Relaxed crystal structures

SrGe2O5 (Cmce), relaxed in r2SCAN:
{"group": "Cmce", "cell": {"a": 5.463, "b": 9.726, "c": 13.768}, "sites": [["Sr", "8f", 0, 0.162, 0.0833], ["Ge", "8f", 0, 0.0052, 0.6365], ["Ge", "8f", 0, 0.1735, 0.8214], ["O", "8e", 0.25, 0.2501, 0.25], ["O", "8f", 0, 0.0046, 0.7623], ["O", "8f", 0, 0.1672, 0.4059], ["O", "16g", 0.2419, 0.0935, 0.9126]]}

Ca3Ga2Ge4O14 (C2), relaxed in r2SCAN:
{"group": "C2", "cell": {"a": 13.868, "b": 8.166, "c": 4.97, "beta": 91.39}, "sites": [["Ca", "2a", 0, 0, 0], ["Ca", "4c", 0.2137, 0.3821, 0.9998], ["Ga", "4c", 0.1141, 0.7143, 0.4829], ["Ge", "2a", 0, 0.5912, 0], ["Ge", "2b", 0, 0.345, 0.5], ["Ge", "4c", 0.1688, 0.0919, 0.4663], ["O", "4c", 0.0351, 0.7608, 0.7634], ["O", "4c", 0.0681, 0.4384, 0.7556], ["O", "4c", 0.0713, 0.2045, 0.3127], ["O", "4c", 0.1095, 0.5579, 0.2168], ["O", "4c", 0.1539, 0.9033, 0.2997], ["O", "4c", 0.1651, 0.089, 0.8101], ["O", "4c", 0.2308, 0.6812, 0.6817]]}

Cs2TiGe3O9 (P63/m), relaxed in r2SCAN:
{"group": "P6_3/m", "cell": {"a": 7.219, "c": 10.425}, "sites": [["Cs", "4f", "1/3", "2/3", 0.0573], ["Ti", "2b", 0, 0, 0], ["Ge", "6h", 0.3694, 0.1398, 0.25], ["O", "6h", 0.4948, 0.4226, 0.25], ["O", "12i", 0.0339, 0.7962, 0.6077]]}

Cs2ZrGe3O9 (P63/m), relaxed in r2SCAN:
{"group": "P6_3/m", "cell": {"a": 7.379, "c": 10.714}, "sites": [["Cs", "4f", "1/3", "2/3", 0.0591], ["Zr", "2b", 0, 0, 0], ["Ge", "6h", 0.3787, 0.1393, 0.25], ["O", "6h", 0.4932, 0.4153, 0.25], ["O", "12i", 0.0364, 0.7882, 0.612]]}

CaZnGe2O6 (C2/c), relaxed in r2SCAN:
{"group": "C2/c", "cell": {"a": 10.173, "b": 8.958, "c": 5.434, "beta": 105.26}, "sites": [["Ca", "4e", 0, 0.1956, 0.25], ["Zn", "4e", 0, 0.5916, 0.25], ["Ge", "8f", 0.2157, 0.0986, 0.7732], ["O", "8f", 0.1085, 0.4076, 0.1343], ["O", "8f", 0.1372, 0.2631, 0.6564], ["O", "8f", 0.1413, 0.0294, 0.0153]]}
